Relaxed structures: I-4 Ni3P(110) on Pa-3 PtAs2(100)

4 cells of Ni3P(110) on 3 of PtAs2(100), with [001] along [011]; the film is strained by +1.7% and −1.8% in the plane and +0.4% along its normal. The learned potential PET-MAD placed the film on the substrate, for up to three pairs of terminations. DFT then relaxed up to 6 Å on each side of the interface, with the rest of the substrate held and the rest of the film rigid, and the same atoms of each slab alone.

The interface (96 As, 96 Ni, 32 P and 48 Pt atoms), relaxed in r2SCAN+rVV10:
272
Lattice="5.9958 5.9958 0 -11.9915 5.9958 0 0 0 50.4" pbc="T T F"
As -0.77 0.824 7.654
As -2.232 3.82 7.653
As 3.763 3.82 7.653
As -6.765 6.82 7.654
As -0.77 6.82 7.654
As -2.233 9.816 7.653
Pt -0.061 3.022 8.433
Pt -8.934 6.016 8.434
Pt -2.938 6.016 8.434
Pt 3.057 6.016 8.434
Pt -6.057 9.018 8.433
Pt -0.061 9.018 8.433
As -3.704 2.333 8.891
As 2.292 2.333 8.891
As -5.292 5.333 8.89
As 0.703 5.333 8.89
As -3.704 8.329 8.891
As -5.292 11.329 8.89
As -0.705 2.29 10.644
As -8.292 5.289 10.649
As -2.296 5.289 10.649
As 3.699 5.289 10.649
As -6.701 8.286 10.644
As -0.705 8.286 10.644
Pt -3.006 2.991 11.295
Pt 2.99 2.992 11.295
Pt -5.99 5.99 11.296
Pt 0.005 5.99 11.296
Pt -3.006 8.987 11.295
Pt -5.99 11.985 11.296
As -5.289 3.704 11.983
As 0.707 3.704 11.983
As -9.705 6.702 11.986
As -3.709 6.702 11.986
As 2.287 6.702 11.986
As -5.289 9.699 11.983
As -0.697 0.697 13.595
As -2.301 3.695 13.595
As 3.695 3.695 13.595
As -6.693 6.693 13.595
As -0.697 6.693 13.595
As -2.301 9.691 13.595
Pt -5.996 2.998 14.292
Pt 0 2.998 14.292
Pt -8.994 5.996 14.292
Pt -2.998 5.996 14.292
Pt 2.998 5.996 14.292
Pt -5.996 8.994 14.292
As -3.695 2.301 14.989
As 2.301 2.301 14.989
As -5.299 5.299 14.989
As 0.697 5.299 14.989
As -3.695 8.296 14.989
As -5.299 11.294 14.989
As -0.697 2.301 16.593
As -8.296 5.299 16.593
As -2.301 5.299 16.593
As 3.695 5.299 16.593
As -6.693 8.296 16.593
As -0.697 8.296 16.593
Pt 0 0 17.29
Pt -2.998 2.998 17.29
Pt 2.998 2.998 17.29
Pt -5.996 5.996 17.29
Pt 0 5.996 17.29
Pt -2.998 8.994 17.29
As -5.299 3.695 17.987
As 0.697 3.695 17.987
As -9.691 6.693 17.987
As -3.695 6.693 17.987
As 2.301 6.693 17.987
As -5.299 9.691 17.987
As -0.697 0.697 19.591
As -2.301 3.695 19.591
As 3.695 3.695 19.591
As -6.693 6.693 19.591
As -0.697 6.693 19.591
As -2.301 9.691 19.591
Pt -5.996 2.998 20.288
Pt 0 2.998 20.288
Pt -8.994 5.996 20.288
Pt -2.998 5.996 20.288
Pt 2.998 5.996 20.288
Pt -5.996 8.994 20.288
As -3.695 2.301 20.985
As 2.301 2.301 20.985
As -5.299 5.299 20.985
As 0.697 5.299 20.985
As -3.695 8.296 20.985
As -5.299 11.294 20.985
As -0.697 2.301 22.589
As -8.296 5.299 22.589
As -2.301 5.299 22.589
As 3.695 5.299 22.589
As -6.693 8.296 22.589
As -0.697 8.296 22.589
Pt 0 0 23.286
Pt -2.998 2.998 23.286
Pt 2.998 2.998 23.286
Pt -5.996 5.996 23.286
Pt 0 5.996 23.286
Pt -2.998 8.994 23.286
As -5.299 3.695 23.983
As 0.697 3.695 23.983
As -9.691 6.693 23.983
As -3.695 6.693 23.983
As 2.301 6.693 23.983
As -5.299 9.691 23.983
As -0.705 0.7 25.585
As -2.299 3.7 25.598
As -6.684 6.676 25.586
As -0.702 6.693 25.599
As -8.291 9.686 25.575
As -2.297 9.675 25.595
Pt -0.005 2.989 26.286
Pt -8.98 5.975 26.273
Pt -2.993 5.994 26.308
Pt 2.995 5.977 26.271
Pt -5.996 8.972 26.262
Pt -0.006 8.983 26.304
As -9.697 8.275 26.922
As -5.29 11.273 26.922
As -3.699 2.285 26.953
As -5.289 5.282 26.969
As 0.696 5.284 26.958
As -3.695 8.284 26.98
As -8.257 5.282 28.617
As 3.731 5.263 28.585
As -6.716 8.252 28.559
As -0.706 2.318 28.65
As -2.304 5.333 28.688
As -0.727 8.302 28.681
Pt 0.006 0.007 29.178
Pt -3.012 3.014 29.205
Pt 2.988 2.988 29.183
Pt -5.954 6.02 29.235
Pt 0.026 6.022 29.245
Pt -3.024 9.039 29.281
As -9.757 6.742 29.773
As 2.324 6.755 29.799
As -5.328 9.732 29.815
As -5.27 3.774 29.949
As 0.806 3.797 29.85
As -3.763 6.825 30.021
Ni -3.601 3.455 31.798
Ni -0.565 6.389 31.834
Ni -5.534 6.919 31.786
Ni 3.37 6.988 31.829
Ni -6.472 9.418 31.814
Ni -2.538 9.925 31.791
Ni -0.127 0.1 32.031
Ni 2.916 3.102 31.99
Ni 0.461 3.975 32.033
Ni -9.544 6.389 31.964
Ni -6.082 3.143 32.089
Ni -3.136 6.125 32.141
P -1.66 4.436 32.189
P -7.582 7.47 32.204
P 1.325 7.433 32.33
P -4.567 10.439 32.338
P 4.004 4.984 32.534
P -1.975 7.985 32.584
P 0.987 1.972 32.673
P -4.988 5.002 32.74
Ni -7.14 5.47 33.034
Ni -1.164 2.444 33.074
Ni 1.913 5.465 33.139
Ni -4.111 8.442 33.121
Ni -3.054 4.431 33.972
Ni -9.044 7.527 33.987
Ni -0.087 7.463 34.003
Ni -6.045 10.477 33.99
Ni -3.579 2.046 34.123
Ni -0.597 5.048 34.085
Ni -6.564 8.055 34.075
Ni -9.537 5.084 34.16
Ni 1.088 3.367 34.449
Ni 4.093 6.339 34.366
Ni -1.911 9.339 34.377
Ni 0.497 0.923 34.549
Ni 3.521 3.922 34.477
Ni -4.909 6.372 34.465
Ni -2.495 6.904 34.527
Ni -5.524 3.919 34.573
Ni -1.451 2.814 35.422
Ni -7.433 5.823 35.411
Ni 1.513 5.829 35.449
Ni -4.471 8.835 35.449
P -1.972 4.975 35.758
P -7.942 7.976 35.76
P 1.016 7.986 35.779
P -4.974 10.986 35.783
P 0.483 2.327 36.308
P -5.518 5.325 36.323
P 3.473 5.327 36.254
P -2.525 8.324 36.273
Ni -3.763 3.784 36.367
Ni -9.749 6.79 36.364
Ni -0.78 6.771 36.371
Ni -6.78 9.783 36.36
Ni -0.61 0.392 36.716
Ni -6.612 3.386 36.731
Ni 2.422 3.398 36.7
Ni -0.008 4.429 36.732
Ni -3.585 6.394 36.726
Ni -5.997 7.437 36.729
Ni 2.992 7.43 36.723
Ni -2.998 10.436 36.723
Ni -2.124 4.909 38.028
Ni -8.12 7.907 38.028
Ni 0.874 7.907 38.028
Ni -5.122 10.905 38.028
Ni -1.046 2.504 38.086
Ni -7.042 5.502 38.086
Ni 1.952 5.502 38.086
Ni -4.044 8.499 38.086
Ni 1.29 1.717 38.399
Ni -4.706 4.715 38.399
Ni 4.287 4.715 38.399
Ni -1.708 7.713 38.399
P -3.165 2.978 38.474
P -9.161 5.976 38.474
P -0.167 5.976 38.474
P -6.163 8.974 38.474
P -0.498 0.533 38.991
P -6.493 3.53 38.991
P 2.5 3.53 38.991
P -3.496 6.528 38.991
Ni 0.333 4.037 39.333
Ni -5.662 7.035 39.333
Ni 3.331 7.035 39.333
Ni -2.664 10.033 39.333
Ni -4.542 2.978 40.233
Ni -10.538 5.975 40.233
Ni -1.544 5.975 40.233
Ni -7.54 8.973 40.233
Ni -2.147 3.572 40.368
Ni -8.143 6.57 40.368
Ni 0.851 6.57 40.368
Ni -5.145 9.568 40.368
Ni -0.448 1.874 40.663
Ni 1.962 2.431 40.707
Ni -6.444 4.871 40.663
Ni 2.55 4.872 40.663
Ni -4.033 5.428 40.707
Ni 4.96 5.429 40.707
Ni -3.446 7.869 40.663
Ni -1.036 8.426 40.707
Ni 0.065 4.209 41.701
Ni -5.93 7.207 41.701
Ni 3.063 7.207 41.701
Ni -2.933 10.205 41.701
P -3.458 3.289 42.215
P -9.454 6.287 42.215
P -0.461 6.287 42.215
P -6.456 9.285 42.215
Ni -2.365 5.201 42.515
Ni -8.361 8.198 42.515
Ni 0.632 8.198 42.515
Ni -5.363 11.196 42.515
P -0.975 0.717 42.607
P -6.971 3.715 42.607
P 2.022 3.715 42.607
P -3.973 6.713 42.607
Ni 0.99 1.738 42.78
Ni -1.433 2.805 42.765
Ni -5.006 4.736 42.78
Ni 3.987 4.736 42.78
Ni -7.428 5.803 42.765
Ni 1.565 5.803 42.765
Ni -2.008 7.734 42.78
Ni -4.431 8.801 42.765

The strained slab of I-4 Ni3P(110) alone (96 Ni and 32 P atoms), relaxed in r2SCAN+rVV10:
128
Lattice="5.9958 5.9958 0 -11.9915 5.9958 0 0 0 24" pbc="T T F"
Ni -3.742 3.483 6.604
Ni 0.328 4.057 6.608
Ni -9.739 6.481 6.604
Ni -0.744 6.482 6.604
Ni -5.668 7.054 6.609
Ni 3.326 7.054 6.609
Ni -6.741 9.479 6.604
Ni -2.67 10.053 6.608
P -1.761 4.502 6.749
P -7.757 7.499 6.75
P 1.238 7.5 6.749
P -4.759 10.497 6.749
Ni 2.722 3.101 6.873
Ni -3.273 6.099 6.872
Ni 5.72 6.099 6.873
Ni -0.275 9.097 6.873
P 0.792 2.025 7.132
P -5.203 5.023 7.133
P 3.79 5.023 7.133
P -2.205 8.021 7.133
Ni -1.273 2.548 7.668
Ni -7.268 5.544 7.668
Ni 1.725 5.545 7.668
Ni -4.271 8.543 7.668
Ni -3.622 2.046 8.709
Ni -3.052 4.449 8.67
Ni -9.618 5.043 8.708
Ni -0.625 5.044 8.708
Ni -9.047 7.445 8.67
Ni -0.054 7.446 8.67
Ni -6.62 8.041 8.709
Ni -6.05 10.444 8.67
Ni 1.076 3.341 8.993
Ni -4.919 6.339 8.993
Ni 4.074 6.338 8.993
Ni -1.921 9.337 8.993
Ni 0.5 0.928 9.121
Ni -5.496 3.927 9.121
Ni 3.497 3.926 9.122
Ni -2.498 6.925 9.121
Ni -1.455 2.791 10.042
Ni -7.451 5.789 10.043
Ni 1.543 5.788 10.042
Ni -4.453 8.786 10.042
P -1.953 4.949 10.396
P -7.949 7.947 10.396
P 1.045 7.946 10.396
P -4.951 10.944 10.396
P 0.492 2.307 10.875
P -5.504 5.306 10.876
P 3.49 5.305 10.876
P -2.506 8.303 10.875
Ni -3.777 3.754 10.984
Ni -9.773 6.752 10.984
Ni -0.779 6.752 10.984
Ni -6.775 9.75 10.984
Ni -0.591 0.374 11.318
Ni -6.587 3.371 11.318
Ni 2.406 3.371 11.318
Ni 0.007 4.408 11.341
Ni -3.589 6.369 11.318
Ni -5.989 7.406 11.341
Ni 3.005 7.406 11.341
Ni -2.991 10.404 11.341
Ni -2.121 4.889 12.634
Ni -8.117 7.887 12.634
Ni 0.877 7.887 12.634
Ni -5.119 10.885 12.634
Ni -1.044 2.484 12.692
Ni -7.039 5.482 12.692
Ni 1.954 5.482 12.692
Ni -4.042 8.48 12.692
Ni 1.292 1.697 13.006
Ni -4.704 4.695 13.006
Ni 4.29 4.695 13.006
Ni -1.706 7.693 13.006
P -3.162 2.958 13.081
P -9.158 5.956 13.081
P -0.164 5.956 13.081
P -6.16 8.954 13.081
P -0.495 0.513 13.598
P -6.491 3.511 13.598
P 2.503 3.511 13.598
P -3.493 6.508 13.598
Ni 0.336 4.017 13.939
Ni -5.66 7.015 13.939
Ni 3.334 7.015 13.939
Ni -2.662 10.013 13.939
Ni -4.54 2.958 14.839
Ni -10.535 5.956 14.839
Ni -1.542 5.956 14.839
Ni -7.537 8.954 14.839
Ni -2.144 3.552 14.975
Ni -8.14 6.55 14.975
Ni 0.854 6.55 14.975
Ni -5.142 9.548 14.975
Ni -0.446 1.854 15.27
Ni 1.965 2.411 15.313
Ni -6.441 4.852 15.27
Ni 2.552 4.852 15.27
Ni -4.031 5.409 15.313
Ni 4.963 5.409 15.313
Ni -3.444 7.85 15.27
Ni -1.033 8.406 15.313
Ni 0.068 4.189 16.308
Ni -5.928 7.187 16.308
Ni 3.066 7.187 16.308
Ni -2.93 10.185 16.308
P -3.456 3.269 16.822
P -9.452 6.267 16.822
P -0.458 6.267 16.822
P -6.454 9.265 16.822
Ni -2.363 5.181 17.121
Ni -8.358 8.179 17.121
Ni 0.635 8.179 17.121
Ni -5.361 11.177 17.121
P -0.973 0.698 17.214
P -6.968 3.695 17.214
P 2.025 3.696 17.214
P -3.971 6.693 17.214
Ni 0.992 1.718 17.387
Ni -1.43 2.785 17.372
Ni -5.004 4.716 17.387
Ni 3.99 4.716 17.387
Ni -7.426 5.783 17.372
Ni 1.568 5.783 17.372
Ni -2.006 7.714 17.387
Ni -4.428 8.781 17.372
